Relaxed surfaces of CsBi3Ti11 (P-3m1)

Miller indices refer to the conventional cell with roughly a = 5.9 Å, c = 22.1 Å. A slab's termination, or an adsorbate's site, needn't be the most stable one. Unless it was free, the lattice is the bulk crystal's, which may come from another functional.

A (11-21) slab (24 Bi, 8 Cs and 88 Ti atoms), relaxed in r2SCAN+rVV10 with the first 50 atoms held:
120
Lattice="10.2105 0 0 5.1052 22.2955 0 0 0 27.7593" pbc="T T F"
Ti 5.981 4.658 11.701
Ti 6.857 16.268 11.719
Bi 11.912 16.446 11.743
Ti 4.262 6.971 11.952
Ti 9.367 6.968 11.979
Bi 5.105 18.663 12.038
Bi 8.509 18.668 12.039
Ti 5.954 9.217 12.261
Ti 11.059 9.216 12.269
Cs 11.912 20.35 12.263
Cs 3.403 0.387 12.574
Ti 4.257 11.521 12.568
Ti 9.362 11.52 12.577
Bi 6.807 2.069 12.799
Bi 10.21 2.073 12.799
Ti 5.948 13.769 12.859
Ti 11.054 13.766 12.885
Bi 3.403 4.291 13.095
Ti 8.459 4.468 13.119
Ti 9.335 16.079 13.137
Ti 4.229 16.068 13.223
Ti 1.686 6.775 13.426
Ti 6.807 6.775 13.426
Ti 3.403 9 13.723
Ti 8.513 9.022 13.726
Ti 6.807 11.347 14.036
Ti 11.907 11.326 14.033
Ti 3.403 13.572 14.333
Ti 8.524 13.572 14.333
Ti 5.981 4.279 14.537
Ti 11.086 4.268 14.622
Ti 11.962 15.879 14.641
Bi 6.807 16.057 14.664
Ti 4.262 6.578 14.9
Ti 9.367 6.582 14.874
Bi 10.21 18.274 14.96
Bi 13.614 18.279 14.961
Ti 5.954 8.826 15.191
Ti 11.059 8.827 15.183
Cs 6.807 19.96 15.185
Ti 4.257 11.13 15.498
Ti 9.362 11.131 15.49
Cs 13.614 22.293 15.496
Bi 1.702 1.679 15.72
Bi 5.105 1.684 15.721
Ti 5.948 13.376 15.807
Ti 11.054 13.379 15.781
Bi 8.509 3.901 16.017
Ti 3.354 4.079 16.04
Ti 4.229 15.69 16.059
Ti 6.807 12.199 8.484
Ti 11.944 12.324 8.474
Ti 3.702 14.276 8.598
Bi 6.618 16.486 8.589
Bi 13.24 18.744 8.607
Ti 8.599 14.222 8.692
Cs 6.772 20.364 8.832
Ti 11.146 5.503 8.919
Ti 11.849 16.273 8.906
Bi 10.254 18.81 8.929
Ti 5.688 5.518 9.089
Ti 3.851 7.485 9.194
Ti 9.18 7.481 9.216
Cs 8.26 0.94 9.278
Bi 4.921 2.796 9.417
Ti 6.148 9.422 9.44
Ti 11.292 9.569 9.425
Bi 1.69 2.719 9.488
Ti 9.47 11.749 9.612
Ti 4.389 11.821 9.666
Bi 8.488 4.738 10.006
Ti 10.889 14.117 10.148
Ti 5.892 14.165 10.117
Ti 4.153 16.514 10.141
Ti 3.244 5.019 10.24
Ti 9.269 16.386 10.257
Ti 6.889 7.133 10.748
Ti 1.707 7.274 10.677
Ti 8.495 9.429 10.876
Ti 3.39 9.507 10.886
Ti 6.78 11.641 11.094
Ti 11.887 11.725 11.141
Ti 3.347 13.974 11.268
Ti 8.462 13.855 11.383
Ti 11.042 4.67 11.636
Ti 9.379 15.677 16.123
Ti 1.748 6.493 16.376
Ti 6.863 6.373 16.492
Ti 8.534 8.622 16.619
Ti 3.431 8.706 16.665
Ti 6.821 10.84 16.873
Ti 11.926 10.918 16.884
Ti 3.322 13.214 17.011
Ti 8.504 13.073 17.082
Ti 0.941 3.961 17.502
Ti 6.967 15.328 17.519
Ti 6.058 3.833 17.618
Ti 4.319 6.182 17.642
Ti 9.532 6.231 17.611
Bi 11.933 15.609 17.753
Ti 5.822 8.526 18.093
Ti 10.951 8.598 18.147
Ti 9.129 10.778 18.335
Ti 4.062 10.925 18.32
Bi 5.289 17.551 18.343
Bi 8.52 17.628 18.271
Ti 11.241 12.866 18.543
Cs 12.161 19.408 18.481
Ti 6.359 12.862 18.566
Ti 4.522 14.829 18.671
Bi 10.167 1.537 18.831
Ti 9.275 14.844 18.84
Ti 8.572 4.074 18.854
Cs 8.544 22.279 18.928
Ti 1.611 6.125 19.067
Bi 7.181 1.603 19.152
Bi 3.593 3.861 19.17
Ti 6.508 6.071 19.161
Ti 8.477 8.023 19.285
Ti 3.404 8.148 19.276

A (20-21) slab (30 Bi, 10 Cs and 110 Ti atoms), relaxed in r2SCAN+rVV10 with the first 60 atoms held:
150
Lattice="5.895 0 0 2.9475 44.4934 0 0 0 29.2447" pbc="T T F"
Ti 1.431 16.008 12.349
Ti 4.464 16.008 12.349
Ti 2.948 38.264 12.275
Bi 5.895 38.436 12.345
Ti 2.948 9.042 12.371
Ti 5.895 9.02 12.373
Bi 2.948 24.227 12.417
Ti 4.417 31.288 12.378
Ti 7.373 31.288 12.378
Cs 5.895 42.348 12.797
Ti 2.948 13.604 12.887
Ti 5.895 13.601 12.903
Ti 4.408 35.848 12.91
Ti 7.382 35.848 12.91
Bi 2.948 1.878 13.262
Bi 5.895 18.319 13.447
Ti 2.948 6.595 13.806
Ti 5.895 6.593 13.822
Ti 4.408 28.842 13.799
Ti 7.382 28.842 13.799
Cs 5.895 22.342 13.912
Ti 2.948 11.177 14.336
Ti 5.895 11.155 14.338
Ti 4.417 33.402 14.331
Ti 7.373 33.402 14.331
Bi 2.948 40.463 14.292
Ti 1.517 4.188 14.36
Ti 4.378 4.188 14.36
Bi 5.895 26.254 14.364
Ti 2.948 26.426 14.434
Ti 5.895 15.724 14.811
Ti 1.47 8.748 14.914
Ti 4.425 8.748 14.914
Bi 2.948 15.896 14.881
Ti 2.948 30.996 14.907
Ti 5.895 30.974 14.909
Ti 4.464 37.962 14.885
Ti 7.326 37.962 14.885
Bi 5.895 1.687 14.953
Cs 2.948 19.809 15.333
Ti 1.46 13.308 15.446
Ti 4.435 13.308 15.446
Ti 2.948 35.558 15.423
Ti 5.895 35.555 15.438
Bi 2.948 23.832 15.797
Bi 5.895 40.272 15.983
Ti 1.46 6.302 16.334
Ti 4.435 6.302 16.334
Ti 2.948 28.549 16.342
Ti 5.895 28.546 16.357
Cs 5.895 44.295 16.448
Bi 5.895 17.923 16.828
Bi 2.948 3.714 16.9
Ti 1.47 10.862 16.866
Ti 4.425 10.862 16.866
Ti 4.378 26.142 16.896
Ti 7.412 26.142 16.896
Ti 2.948 33.13 16.871
Ti 5.895 33.108 16.874
Ti 5.895 3.887 16.97
Bi 5.895 3.102 7.748
Cs 2.948 23.43 8.551
Ti 2.948 7.302 8.848
Ti 5.895 7.42 8.792
Ti 4.571 29.594 8.927
Ti 7.219 29.594 8.927
Bi 2.948 27.021 8.967
Bi 5.895 40.666 9.01
Bi 2.948 2.599 9.128
Ti 1.415 5.075 9.296
Ti 4.48 5.075 9.296
Ti 4.251 33.935 9.338
Ti 7.539 33.935 9.338
Ti 2.948 11.774 9.423
Ti 5.895 27.161 9.447
Ti 5.895 11.74 9.451
Bi 5.895 16.259 9.509
Ti 4.488 38.262 9.863
Ti 7.302 38.262 9.863
Ti 1.473 9.407 9.966
Ti 4.422 9.407 9.966
Ti 2.948 16.252 9.986
Cs 5.895 20.1 10.041
Ti 2.948 31.54 9.979
Ti 5.895 31.775 9.957
Ti 2.948 36.056 10.447
Ti 1.447 13.918 10.491
Ti 4.448 13.918 10.491
Ti 5.895 35.99 10.497
Bi 2.948 40.733 10.479
Bi 5.895 24.488 10.622
Cs 5.895 0.479 10.697
Ti 2.948 29.034 11.166
Ti 5.895 29.211 11.3
Ti 1.49 6.89 11.361
Ti 4.405 6.89 11.361
Bi 2.948 18.496 11.66
Bi 5.895 4.277 11.785
Ti 2.948 4.452 11.83
Ti 1.485 11.446 11.848
Ti 4.41 11.446 11.848
Ti 4.466 26.759 11.805
Ti 7.324 26.759 11.805
Ti 2.948 33.647 11.863
Ti 5.895 33.699 11.923
Ti 2.948 8.452 17.322
Ti 5.895 8.503 17.381
Ti 1.518 15.391 17.44
Ti 4.377 15.391 17.44
Ti 4.433 30.705 17.397
Ti 7.357 30.705 17.397
Ti 5.895 37.699 17.415
Bi 2.948 37.873 17.46
Bi 5.895 23.654 17.584
Ti 2.948 12.939 17.944
Ti 4.437 35.26 17.883
Ti 7.353 35.26 17.883
Ti 5.895 13.116 18.078
Cs 2.948 41.671 18.547
Bi 2.948 17.663 18.623
Ti 2.948 6.16 18.748
Bi 5.895 1.418 18.766
Ti 5.895 6.094 18.798
Ti 4.394 28.233 18.753
Ti 7.396 28.233 18.753
Cs 2.948 22.05 19.203
Ti 2.948 10.375 19.287
Ti 5.895 10.61 19.266
Ti 5.895 25.899 19.259
Ti 4.42 32.743 19.279
Ti 7.37 32.743 19.279
Ti 1.541 3.888 19.382
Ti 4.354 3.888 19.382
Bi 2.948 25.891 19.736
Ti 2.948 14.989 19.797
Ti 2.948 30.411 19.794
Ti 5.895 30.376 19.822
Ti 1.303 8.215 19.907
Ti 4.592 8.215 19.907
Ti 4.363 37.075 19.949
Ti 7.427 37.075 19.949
Bi 5.895 39.551 20.117
Bi 2.948 1.484 20.234
Ti 1.623 12.556 20.318
Ti 4.272 12.556 20.318
Bi 5.895 15.129 20.278
Ti 5.895 34.848 20.397
Ti 2.948 34.73 20.452
Cs 5.895 18.72 20.694
Bi 2.948 39.049 21.497

A (02-21) slab (30 Bi, 10 Cs and 110 Ti atoms), relaxed in r2SCAN+rVV10 with the first 70 atoms held:
150
Lattice="5.895 0 0 -2.9475 44.4934 0 0 0 30.9342" pbc="T T F"
Bi 2.948 25.398 12.601
Ti 0 7.962 12.902
Ti 2.948 7.963 12.917
Ti -1.487 30.207 12.895
Ti 1.487 30.207 12.895
Ti 2.948 37.116 12.945
Ti 1.487 14.872 12.968
Ti 4.408 14.872 12.968
Ti 0 37.117 12.961
Bi 2.948 19.681 13.262
Bi 0 3.245 13.447
Ti 1.478 10.311 13.49
Ti 4.417 10.311 13.49
Ti 0 32.536 13.49
Ti 2.948 32.557 13.483
Cs 2.948 43.715 13.912
Ti 1.431 5.745 13.99
Ti 4.464 5.745 13.99
Bi 0 27.816 14.035
Ti 2.948 28 14.064
Ti 0 39.619 14.334
Ti 1.431 17.381 14.409
Ti 4.464 17.381 14.409
Bi 2.948 39.803 14.363
Cs 0 23.904 14.487
Ti 1.478 12.815 14.909
Ti 4.417 12.815 14.909
Ti 0 35.062 14.916
Ti 2.948 35.083 14.909
Bi 0 19.881 14.951
Bi 2.948 3.445 15.137
Ti 1.487 8.253 15.43
Ti 4.408 8.253 15.43
Ti 2.948 30.501 15.438
Ti 0 15.164 15.496
Ti 2.948 15.163 15.481
Ti 0 30.502 15.453
Ti -1.46 37.412 15.504
Ti 1.46 37.412 15.504
Bi 0 42.22 15.797
Ti 0 10.582 16.026
Ti 2.948 10.603 16.018
Bi 2.948 25.784 15.983
Ti -1.47 32.85 16.025
Ti 1.47 32.85 16.025
Cs 2.948 21.761 16.447
Ti -1.517 28.284 16.525
Ti 1.517 28.284 16.525
Bi 0 5.862 16.571
Ti 2.948 6.046 16.6
Ti 0 17.665 16.87
Bi 2.948 17.849 16.899
Ti -1.517 39.92 16.945
Ti 1.517 39.92 16.945
Cs 0 1.95 17.023
Ti 2.948 13.129 17.444
Ti -1.47 35.354 17.445
Ti 1.47 35.354 17.445
Ti 0 13.108 17.452
Bi 2.948 42.42 17.487
Bi 0 25.984 17.673
Ti 0 8.549 17.989
Ti 2.948 8.548 17.974
Ti 1.46 15.458 18.04
Ti 4.435 15.458 18.04
Ti -1.46 30.793 17.966
Ti 1.46 30.793 17.966
Ti 0 37.702 18.017
Ti 2.948 37.703 18.032
Bi 0 20.266 18.333
Bi 0 18.428 7.884
Cs 2.948 26.044 8.268
Bi 0 38.95 9.054
Bi 2.948 18.933 9.276
Ti 1.402 16.423 9.427
Ti 4.493 16.423 9.427
Ti 2.948 38.983 9.485
Ti 1.638 12.157 9.922
Ti 4.257 12.157 9.922
Ti 0 34.489 10.018
Ti 2.948 34.488 9.99
Ti 0 30.034 10.41
Ti 2.948 14.471 10.54
Ti 2.948 29.84 10.534
Ti -1.444 36.833 10.528
Ti 1.444 36.833 10.528
Ti 1.347 7.805 10.551
Ti 4.548 7.805 10.551
Ti 0 14.405 10.602
Bi 2.948 41.575 10.567
Bi 0 25.329 10.835
Cs 0 21.099 10.909
Ti 0 10.17 11.03
Ti -1.472 32.319 11.045
Ti 1.472 32.319 11.045
Ti 2.948 9.996 11.077
Bi 2.948 5.332 11.281
Cs 2.948 1.497 11.402
Ti -1.425 27.763 11.506
Ti 1.425 27.763 11.506
Ti 0 5.524 11.607
Ti 2.948 17.087 11.733
Bi 0 17.26 11.81
Ti -1.402 39.305 11.822
Ti 1.402 39.305 11.822
Bi 0 41.836 12.244
Ti 2.948 12.489 12.447
Ti -1.487 34.761 12.434
Ti 1.487 34.761 12.434
Ti 0 12.531 12.497
Ti 2.948 33.134 18.437
Ti 1.46 10.904 18.5
Ti 4.435 10.904 18.5
Ti 0 33.176 18.487
Bi 2.948 3.829 18.69
Ti 1.546 6.36 19.112
Ti 4.349 6.36 19.112
Bi 2.948 28.405 19.124
Ti 0 28.578 19.201
Ti 2.948 40.141 19.327
Ti 1.522 17.902 19.428
Ti 4.373 17.902 19.428
Cs 0 44.168 19.532
Bi 0 40.333 19.653
Ti 1.476 13.346 19.889
Ti 4.419 13.346 19.889
Ti 2.948 35.495 19.904
Ti 0 35.669 19.857
Cs 2.948 24.566 20.025
Bi 2.948 20.336 20.099
Ti 2.948 31.26 20.332
Bi 0 4.09 20.367
Ti 1.503 8.832 20.406
Ti 4.392 8.832 20.406
Ti 0 15.825 20.4
Ti 0 31.194 20.394
Ti -1.601 37.86 20.383
Ti 1.601 37.86 20.383
Ti 2.948 15.631 20.524
Ti 0 11.177 20.944
Ti 2.948 11.176 20.916
Ti -1.309 33.508 21.012
Ti 1.309 33.508 21.012
Ti 0 6.682 21.449
Ti -1.545 29.242 21.507
Ti 1.545 29.242 21.507
Bi 0 26.732 21.658
Bi 2.948 6.715 21.881
Cs 0 19.621 22.666
Bi 2.948 27.237 23.05
